Relaxed surfaces of Mg2GaCr3S8 (R-3m)

Miller indices refer to the conventional cell with roughly a = 7.2 Å, c = 17.8 Å. A slab's termination, or an adsorbate's site, needn't be the most stable one. Unless it was free, the lattice is the bulk crystal's, which may come from another functional.

A (01-12) slab (18 Cr, 6 Ga, 12 Mg and 48 S atoms), relaxed in r2SCAN+rVV10:
84
Lattice="7.1943 0 0 0 14.3969 0 0 0 29.8323" pbc="T T F"
S 3.597 3.832 6.995
S 3.597 6.892 7.07
S 0 6.977 7.384
S 0 3.74 7.462
Cr 1.786 5.349 7.476
Cr 5.408 5.349 7.476
Mg 3.597 8.565 8.67
Mg 3.597 2.339 8.769
S 1.586 12.567 9.591
S 5.608 12.567 9.591
Ga 0 7.237 9.707
Cr 0 3.551 9.841
S 1.623 5.333 9.788
S 5.571 5.333 9.788
S 1.631 9.094 9.929
S 5.563 9.094 9.929
S 1.603 1.732 9.97
S 5.591 1.732 9.97
Cr 0 10.888 9.986
Ga 0 14.185 10.114
Mg 3.597 12.606 10.969
Mg 3.597 5.393 11.145
S 0 7.412 12.218
S 0 3.397 12.285
S 0 10.62 12.289
S 0 0.187 12.402
Cr 1.807 1.784 12.388
Cr 5.387 1.784 12.388
Cr 1.808 9.014 12.351
Cr 5.386 9.014 12.351
S 3.597 0.144 12.508
S 3.597 3.385 12.469
S 3.597 7.4 12.476
S 3.597 10.646 12.457
Mg 0 5.428 13.613
Mg 0 12.584 13.716
S 1.971 1.775 14.807
S 5.223 1.775 14.807
S 1.969 8.987 14.752
S 5.225 8.987 14.752
Cr 3.597 0.001 14.928
Ga 3.597 3.603 14.916
Cr 3.597 7.206 14.905
Ga 3.597 10.802 14.916
S 1.971 5.431 15.026
S 5.223 5.431 15.026
S 1.969 12.616 15.08
S 5.225 12.616 15.08
Mg 0 9.019 16.116
Mg 0 1.778 16.22
S 3.597 7.062 17.324
S 3.597 3.821 17.364
Cr 1.807 5.422 17.445
Cr 5.387 5.422 17.445
S 0 7.019 17.431
S 3.597 10.956 17.375
S 3.597 14.203 17.357
S 0 3.809 17.548
S 0 10.983 17.543
Cr 1.808 12.589 17.481
Cr 5.386 12.589 17.481
S 0 14.191 17.615
Mg 3.597 1.813 18.687
Mg 3.597 8.997 18.863
Ga 0 7.417 19.718
Cr 0 10.714 19.846
S 1.603 5.474 19.863
S 5.591 5.474 19.863
S 1.631 12.509 19.904
S 5.563 12.509 19.904
S 1.623 1.873 20.044
S 5.571 1.873 20.044
Cr 0 3.656 19.992
Ga 0 14.366 20.125
S 1.586 9.035 20.241
S 5.608 9.035 20.241
Mg 3.597 4.868 21.063
Mg 3.597 13.038 21.162
S 0 0.23 22.448
Cr 1.786 1.857 22.357
Cr 5.408 1.857 22.357
S 0 3.466 22.37
S 3.597 0.314 22.762
S 3.597 3.374 22.837

A (0001) slab (12 Cr, 4 Ga, 8 Mg and 32 S atoms), relaxed in r2SCAN+rVV10:
56
Lattice="7.1943 0 0 0 12.4608 0 0 0 26.0784" pbc="T T F"
Ga 0 12.379 7.352
S 3.597 4.295 8.611
S 2.039 7.133 8.597
S 5.156 7.133 8.597
S 1.665 0.943 8.679
S 5.529 0.943 8.679
S 0 4.143 8.828
S 3.597 10.397 8.796
S 0 10.479 8.75
Mg 0 8.098 9.222
Mg 3.597 2.137 9.516
Cr 1.844 5.206 9.899
Cr 5.35 5.206 9.899
Cr 0 2.077 10.018
Cr 3.597 8.305 9.996
Cr 1.82 11.406 10.043
Cr 5.374 11.406 10.043
S 3.597 6.215 11.218
S 0 0.005 11.278
S 1.676 3.187 11.436
S 5.518 3.187 11.436
S 0 6.077 11.401
S 3.597 12.361 11.417
S 1.954 9.433 11.467
S 5.24 9.433 11.467
Mg 0 8.303 12.446
Mg 3.597 2.097 12.53
Ga 0 4.155 13.042
Ga 3.597 10.383 13.042
Mg 0 0.005 13.635
Mg 3.597 6.211 13.556
S 1.954 11.337 14.616
S 5.241 11.337 14.616
S 0 2.23 14.686
S 1.676 5.12 14.65
S 5.518 5.12 14.65
S 3.597 8.41 14.664
S 0 8.302 14.804
S 3.597 2.094 14.868
Cr 1.82 9.364 16.039
Cr 5.374 9.364 16.039
Cr 3.597 0.003 16.088
Cr 0 6.231 16.066
Cr 1.844 3.1 16.187
Cr 5.35 3.1 16.187
Mg 3.597 6.168 16.572
Mg 0 0.212 16.851
S 0 4.165 17.257
S 0 10.291 17.331
S 3.597 10.372 17.286
S 1.665 7.366 17.403
S 5.529 7.366 17.403
S 2.038 1.173 17.488
S 5.156 1.173 17.488
S 3.597 4.01 17.477
Ga 0 8.392 18.73

A (11-23) slab (24 Cr, 8 Ga, 16 Mg and 64 S atoms), relaxed in r2SCAN+rVV10:
112
Lattice="12.4608 0 0 -4.1536 13.7847 0 0 0 27.9047" pbc="T T F"
S 7.983 10.046 7.353
S 4.67 8.938 8.204
Cr 6.12 10.763 8.222
S -2.417 12.466 8.343
S 6.922 2.221 8.398
S -0.136 5.475 8.39
S 4.179 12.147 8.411
S -1.179 8.986 8.716
S 0.985 2.207 8.767
Mg -0.309 12.974 9.187
Mg 1.923 6.124 9.274
Cr 9.296 10.305 9.27
Cr 3.212 10.308 9.447
Ga 0.274 0.08 9.515
Cr -0.917 3.501 9.468
Ga -1.732 6.822 9.481
Mg 8.272 0.547 9.551
Cr 5.348 3.073 9.588
S 9.549 4.815 9.691
Mg 6.13 8.071 9.861
S 7.407 11.735 9.935
S 10.582 1.366 10.114
S 3.387 4.456 10.133
S 1.181 11.391 10.141
S 8.46 8.227 10.195
S 2.055 8.302 10.238
S 4.11 1.292 10.33
Cr -0.039 9.393 10.822
Cr 2.096 2.5 10.881
S -2.077 10.491 11.501
S 0.05 3.596 11.575
S 4.014 10.504 11.617
S 0.984 0.517 11.702
S 6.14 3.627 11.682
S -1.108 7.411 11.663
S 7.203 0.274 11.823
Mg 8.471 4.456 11.817
S 5.109 7.165 11.842
Mg 6.273 11.345 12.01
Cr 11.394 1.599 12.416
Ga 4.219 4.967 12.427
Cr 3.115 8.42 12.424
Cr 9.306 8.502 12.394
Ga 2.086 11.91 12.417
Cr 5.231 1.507 12.487
Mg 0.01 5.662 12.865
Mg -2.069 12.47 12.864
S 3.258 2.828 12.992
S 1.156 9.734 12.954
S 9.416 2.687 13.245
S 2.303 6.295 13.225
S 8.296 6.464 13.256
S 7.326 9.568 13.279
S 0.204 13.203 13.254
S 6.231 13.382 13.304
Cr 8.305 0.636 13.944
Cr 6.233 7.516 13.96
S 6.242 1.688 14.648
S 4.153 8.555 14.6
S 3.059 12.369 14.625
S -0.226 1.857 14.679
S 5.123 5.465 14.66
S -2.28 8.734 14.651
S -1.18 5.325 14.912
Mg 2.068 2.49 15.039
Mg -0.007 9.467 15.041
S -3.232 12.203 14.95
Cr 9.308 6.645 15.417
Ga 10.319 3.185 15.477
Cr 3.144 6.553 15.488
Ga 8.299 10.027 15.488
Cr 1.079 13.435 15.51
Cr 7.27 13.517 15.48
Mg 4.112 10.592 15.894
S 9.43 0.988 16.062
Mg 6.068 3.697 16.087
S 7.335 7.878 16.081
S 3.186 0.742 16.242
S 8.398 4.526 16.222
S 1.093 7.635 16.202
S 2.028 4.556 16.329
S 6.371 11.433 16.287
S 0.001 11.446 16.403
Cr -0.018 5.652 17.023
Cr -2.037 12.544 17.082
S -2.033 6.86 17.575
S 8.329 13.635 17.666
S 1.925 13.71 17.71
S 11.152 3.696 17.771
S 3.957 6.787 17.79
S 9.205 10.546 17.762
Mg 8.408 0.081 18.042
S 2.978 10.203 17.97
S 4.99 3.338 18.213
Cr 9.19 5.079 18.317
Ga 3.81 1.331 18.423
Cr 2.995 4.652 18.436
Mg 6.267 7.605 18.353
Ga 1.804 8.072 18.389
Cr 7.173 11.629 18.457
Mg 0.155 2.028 18.63
Cr 1.088 11.632 18.635
Mg -1.768 8.963 18.717
S 1.093 5.946 19.137
S -0.897 12.952 19.188
S 2.214 2.677 19.514
S 7.617 5.931 19.506
S 6.206 9.79 19.493
S 0.34 9.471 19.561
Cr 4.264 11.173 19.684
S 5.714 12.998 19.699
S 2.4 11.889 20.553

A (01-15) slab (24 Cr, 8 Ga, 16 Mg and 64 S atoms), relaxed in r2SCAN+rVV10 with the first 50 atoms held:
112
Lattice="7.1943 0 0 0 23.8657 0 0 0 28.1585" pbc="T T F"
Mg 3.597 8.67 11.385
Mg 0 20.602 11.385
S 0 6.4 11.591
S 3.597 18.332 11.591
S 3.597 6.291 11.79
S 0 18.223 11.79
S 1.965 0.501 11.907
S 5.229 0.501 11.907
S 1.632 12.434 11.907
S 5.563 12.434 11.907
Cr 3.597 2.166 12.544
Cr 0 14.099 12.544
S 1.965 3.831 13.182
S 5.229 3.831 13.182
S 1.632 15.764 13.182
S 5.563 15.764 13.182
S 0 9.975 13.299
S 3.597 21.908 13.299
S 3.597 9.866 13.498
S 0 21.798 13.498
Mg 0 7.596 13.704
Mg 3.597 19.528 13.704
Ga 3.597 5.422 14.079
Cr 1.799 11.388 14.079
Cr 5.396 11.388 14.079
Ga 0 17.355 14.079
Cr 1.799 23.321 14.079
Cr 5.396 23.321 14.079
Mg 0 3.248 14.455
Mg 3.597 15.181 14.455
S 3.597 0.978 14.661
S 0 12.911 14.661
S 0 0.869 14.859
S 3.597 12.802 14.859
S 1.965 7.012 14.977
S 5.229 7.012 14.977
S 1.632 18.945 14.977
S 5.563 18.945 14.977
Cr 3.597 8.677 15.614
Cr 0 20.61 15.614
S 1.965 10.342 16.252
S 5.229 10.342 16.252
S 1.632 22.275 16.252
S 5.563 22.275 16.252
S 3.597 4.553 16.369
S 0 16.486 16.369
S 0 4.444 16.567
S 3.597 16.377 16.567
Mg 3.597 2.174 16.773
Mg 0 14.107 16.773
S 0 21.071 6.924
S 3.597 20.699 7.354
Mg 0 18.998 7.966
Cr 1.818 22.143 8.095
Cr 5.377 22.143 8.095
Ga 0 4.321 8.187
S 0 23.696 8.422
S 3.597 23.658 8.673
S 1.686 5.954 8.779
S 5.509 5.954 8.779
Mg 3.597 7.453 8.904
S 1.905 17.944 8.886
S 5.289 17.944 8.886
Cr 3.597 19.43 9.414
Cr 0 7.464 9.584
S 1.652 9.142 9.906
S 5.542 9.142 9.906
S 3.597 15.507 10.044
S 1.998 21.14 10.151
S 5.196 21.14 10.151
S 0 3.408 10.34
S 3.597 3.343 10.416
S 0 15.254 10.423
Mg 0 0.919 10.511
Cr 1.782 16.803 10.941
Cr 5.412 16.803 10.941
Ga 3.597 22.869 10.904
Cr 1.839 4.83 11.01
Cr 5.355 4.83 11.01
Ga 0 10.728 11.135
Mg 3.597 13.648 11.362
Ga 0 0.337 17.079
Cr 1.79 6.039 17.2
Cr 5.404 6.039 17.2
Cr 1.754 17.917 17.15
Cr 5.44 17.917 17.15
Mg 3.597 21.495 17.192
Ga 3.597 11.779 17.286
S 0 7.4 17.731
S 3.597 7.535 17.735
Mg 0 9.827 17.661
S 0 19.443 17.739
S 1.985 13.562 18.013
S 5.21 13.562 18.013
S 3.597 19.287 17.963
S 1.635 1.63 18.199
S 5.559 1.63 18.199
Cr 0 3.395 18.584
Cr 3.597 15.172 18.694
Mg 3.597 3.883 19.09
S 1.883 16.794 19.316
S 5.311 16.794 19.316
S 1.577 4.96 19.367
S 5.617 4.96 19.367
S 3.597 11.062 19.511
S 0 11.063 19.68
Cr 1.809 12.554 20.09
Cr 5.385 12.554 20.09
Ga 3.597 18.211 20.076
Mg 0 15.689 20.313
S 3.597 14.033 20.797
S 0 13.628 21.308

A (01-12) slab (24 Cr, 8 Ga, 16 Mg and 64 S atoms), relaxed in r2SCAN+rVV10 with the first 40 atoms held:
112
Lattice="7.1943 0 0 0 14.3969 0 0 0 34.9208" pbc="T T F"
S 1.965 1.782 14.783
S 5.229 1.782 14.783
S 1.965 8.98 14.783
S 5.229 8.98 14.783
Cr 3.597 0.004 14.916
Ga 3.597 3.603 14.916
Cr 3.597 7.203 14.916
Ga 3.597 10.802 14.916
S 1.965 5.425 15.049
S 5.229 5.425 15.049
S 1.965 12.623 15.049
S 5.229 12.623 15.049
Mg 0 1.797 16.183
Mg 0 8.996 16.183
S 3.597 7.03 17.337
S 3.597 14.229 17.337
S 3.597 3.794 17.358
S 3.597 10.992 17.358
Cr 1.799 5.405 17.46
Cr 5.396 5.405 17.46
Cr 1.799 12.604 17.46
Cr 5.396 12.604 17.46
S 0 3.78 17.584
S 0 7.016 17.563
S 0 10.978 17.584
S 0 14.215 17.563
Mg 3.597 1.815 18.738
Mg 3.597 9.013 18.738
S 1.632 5.385 19.871
S 5.563 5.385 19.871
S 1.632 12.584 19.871
S 5.563 12.584 19.871
Ga 0 0.008 20.005
Cr 0 3.608 20.005
Ga 0 7.207 20.005
Cr 0 10.806 20.005
S 1.632 1.83 20.138
S 5.563 1.83 20.138
S 1.632 9.028 20.138
S 5.563 9.028 20.138
S 3.597 3.849 6.986
S 3.597 6.909 7.072
S 0 6.991 7.387
S 0 3.753 7.451
Cr 1.786 5.364 7.471
Cr 5.408 5.364 7.471
Mg 3.597 8.577 8.676
Mg 3.597 2.346 8.754
S 1.586 12.56 9.597
S 5.608 12.56 9.597
Ga 0 7.236 9.712
Cr 0 3.555 9.829
S 1.624 5.338 9.783
S 5.57 5.338 9.783
S 1.633 9.088 9.948
S 5.561 9.088 9.948
S 1.603 1.736 9.952
S 5.591 1.736 9.952
Cr 0 10.882 9.998
Ga 0 14.187 10.105
Mg 3.597 12.599 10.976
Mg 3.597 5.4 11.141
S 0 7.403 12.23
S 0 3.405 12.272
S 0 10.609 12.3
S 0 0.197 12.388
Cr 1.808 1.792 12.37
Cr 5.386 1.792 12.37
Cr 1.806 9.005 12.372
Cr 5.388 9.005 12.372
S 3.597 0.152 12.493
S 3.597 3.395 12.463
S 3.597 7.392 12.495
S 3.597 10.634 12.467
Mg 0 5.423 13.625
Mg 0 12.589 13.693
Mg 3.597 5.42 21.227
Mg 3.597 12.586 21.296
S 0 3.46 22.428
S 0 10.616 22.426
S 0 0.217 22.458
S 3.597 3.415 22.533
S 0 7.374 22.454
Cr 1.791 9.004 22.549
Cr 5.403 9.004 22.549
S 3.597 0.207 22.649
Cr 1.789 1.82 22.551
Cr 5.405 1.82 22.551
S 3.597 7.4 22.62
S 3.597 10.605 22.691
Mg 0 12.609 23.78
Mg 0 5.41 23.945
Ga 3.597 3.822 24.816
Cr 3.597 7.127 24.923
S 1.994 1.876 24.969
S 5.2 1.876 24.969
S 1.964 8.921 24.973
S 5.23 8.921 24.973
Cr 3.597 0.057 25.092
S 1.973 12.671 25.137
S 5.221 12.671 25.137
Ga 3.597 10.772 25.209
S 2.011 5.449 25.324
S 5.183 5.449 25.324
Mg 0 1.266 26.168
Mg 0 9.431 26.245
Cr 1.811 12.645 27.45
Cr 5.383 12.645 27.45
S 3.597 11.017 27.534
S 3.597 14.255 27.47
S 0 11.1 27.849
S 0 14.161 27.935
